Relaxed crystal structures

GaSb3O6 (P63/mcm), relaxed in r2SCAN+rVV10:
{"group": "P6_3/mcm", "cell": {"a": 6.673, "c": 10.123}, "sites": [["Ga", "2b", 0, 0, 0], ["Sb", "6g", 0.2757, 0, 0.25], ["O", "12k", 0.2238, 0, 0.6268]]}

GaSb3O6 (P-3), relaxed in r2SCAN+rVV10:
{"group": "P-3", "cell": {"a": 5.059, "c": 15.982}, "sites": [["Ga", "2d", "1/3", "2/3", 0.0001], ["Sb", "2c", 0, 0, 0.1259], ["Sb", "2d", "1/3", "2/3", 0.2874], ["Sb", "2d", "2/3", "1/3", 0.4148], ["O", "6g", 0.3458, 0.0006, 0.0673], ["O", "6g", 0.6537, 0.0007, 0.3509]]}

GaSb3O6 (P21/c), relaxed in r2SCAN+rVV10:
{"group": "P2_1/c", "cell": {"a": 44.137, "b": 4.938, "c": 5.35, "beta": 88.99}, "sites": [["Ga", "4e", 0.0241, 0.0051, 0.3034], ["Ga", "4e", 0.0575, -0.0115, 0.7424], ["Sb", "4e", 0.1162, 0.0302, 0.3672], ["Sb", "4e", 0.1842, 0.4604, 0.3657], ["Sb", "4e", 0.2557, 0.5392, 0.7153], ["Sb", "4e", 0.3243, 0.9608, 0.7054], ["Sb", "4e", 0.3957, 0.0392, 0.335], ["Sb", "4e", 0.4643, 0.4608, 0.3252], ["O", "4e", 0.0159, 0.8447, 0.661], ["O", "4e", 0.0413, 0.3059, 0.5211], ["O", "4e", 0.0666, 0.8522, 0.3949], ["O", "4e", 0.0983, 0.1371, 0.7141], ["O", "4e", 0.1499, 0.2484, 0.5335], ["O", "4e", 0.2036, 0.3519, 0.6911], ["O", "4e", 0.2362, 0.6481, 0.3899], ["O", "4e", 0.29, 0.75, 0.547], ["O", "4e", 0.3437, 0.8518, 0.3744], ["O", "4e", 0.3763, 0.1482, 0.666], ["O", "4e", 0.43, 0.2499, 0.4935], ["O", "4e", 0.4837, 0.3518, 0.6505]]}

GaSbO3 (R-3), relaxed in r2SCAN+rVV10:
{"group": "R-3", "cell": {"a": 5.007, "c": 20.246}, "sites": [["Ga", "6c", 0, 0, 0.3333], ["Sb", "6c", 0, 0, 0.1005], ["O", "18f", 0.346, -0.0004, 0.0537]]}

GaSb3O6 (P-1), relaxed in r2SCAN+rVV10:
{"group": "P-1", "cell": {"a": 9.28, "b": 6.431, "c": 5.673, "alpha": 84.3, "beta": 94.2, "gamma": 73.19}, "sites": [["Ga", "1a", 0, 0, 0], ["Ga", "1b", 0, 0, 0.5], ["Sb", "2i", 0.3539, 0.95, 0.2397], ["Sb", "2i", 0.3206, 0.6452, 0.7702], ["Sb", "2i", 0.1007, 0.4733, 0.2668], ["O", "2i", 0.4179, 0.6853, 0.0783], ["O", "2i", 0.4312, 0.7979, 0.5616], ["O", "2i", 0.1507, 0.9129, 0.275], ["O", "2i", 0.1535, 0.925, 0.7751], ["O", "2i", 0.0317, 0.2982, -0.0168], ["O", "2i", -0.0116, 0.3165, 0.4744]]}

GaSb3O6 (P21/m), relaxed in r2SCAN+rVV10:
{"group": "P2_1/m", "cell": {"a": 9.078, "b": 5.724, "c": 6.445, "beta": 73.79}, "sites": [["Ga", "2a", 0, 0, 0], ["Sb", "2e", 0.3572, 0.25, 0.9554], ["Sb", "2e", 0.3199, 0.75, 0.6498], ["Sb", "2e", 0.1003, 0.25, 0.4828], ["O", "4f", 0.4343, 0.001, 0.7451], ["O", "2e", 0.15, 0.25, 0.9088], ["O", "2e", 0.1547, 0.75, 0.9287], ["O", "4f", 0.0159, 0.0028, 0.3033]]}

GaSb3O6 (R3c), relaxed in r2SCAN+rVV10:
{"group": "R3c", "cell": {"a": 15.897, "c": 5.237}, "sites": [["Ga", "6a", 0, 0, 0], ["Sb", "18b", 0.0406, 0.2277, 0.2793], ["O", "18b", 0.0746, 0.4997, 0.5971], ["O", "18b", 0.0964, 0.0078, 0.2511]]}

GaSb3O6 (P-1), relaxed in r2SCAN+rVV10:
{"group": "P-1", "cell": {"a": 7.945, "b": 7.759, "c": 7.452, "alpha": 67.2, "beta": 64.97, "gamma": 104.9}, "sites": [["Ga", "2i", 0.8236, 1.0106, 0.0038], ["Sb", "2i", 0.8013, 0.5617, 0.0083], ["Sb", "2i", 0.6926, 0.94, 0.6639], ["Sb", "2i", 0.3365, 0.602, 0.3336], ["O", "2i", 0.9485, 0.8275, 0.0089], ["O", "2i", 0.4178, 0.7093, -0.0011], ["O", "2i", 0.8153, 0.1262, 0.7452], ["O", "2i", 0.5305, 0.4801, 0.281], ["O", "2i", 0.5447, 0.865, 0.2621], ["O", "2i", 0.8335, 0.7672, 0.7241]]}

GaSb3O6 (P-1), relaxed in r2SCAN+rVV10:
{"group": "P-1", "cell": {"a": 5.688, "b": 6.736, "c": 9.385, "alpha": 100.96, "beta": 99.58, "gamma": 110.4}, "sites": [["Ga", "2i", 0.2449, 0.0009, 0.4915], ["Sb", "2i", 0.1106, 0.9513, 0.8279], ["Sb", "2i", 0.2695, 0.7169, 0.1666], ["Sb", "2i", 0.2924, 0.5357, 0.6032], ["O", "2i", 0.0847, 0.0825, 0.6511], ["O", "2i", 0.0968, 0.8964, 0.0847], ["O", "2i", 0.118, 0.6776, 0.4748], ["O", "2i", 0.3572, 0.3022, 0.4678], ["O", "2i", 0.4482, 0.1951, 0.9301], ["O", "2i", 0.4534, 0.9565, 0.3514]]}

GaSb3O6 (P-1), relaxed in r2SCAN:
{"group": "P-1", "cell": {"a": 5.719, "b": 6.805, "c": 9.545, "alpha": 99.76, "beta": 99.53, "gamma": 110.5}, "sites": [["Ga", "2i", 0.2458, 0.0015, 0.4927], ["Sb", "2i", 0.1052, 0.9504, 0.8254], ["Sb", "2i", 0.2744, 0.726, 0.1749], ["Sb", "2i", 0.2905, 0.5328, 0.5994], ["O", "2i", 0.0793, 0.0733, 0.6472], ["O", "2i", 0.097, 0.8973, 0.0895], ["O", "2i", 0.116, 0.6794, 0.4769], ["O", "2i", 0.3627, 0.304, 0.4719], ["O", "2i", 0.4424, 0.1862, 0.9194], ["O", "2i", 0.4535, 0.9604, 0.3546]]}
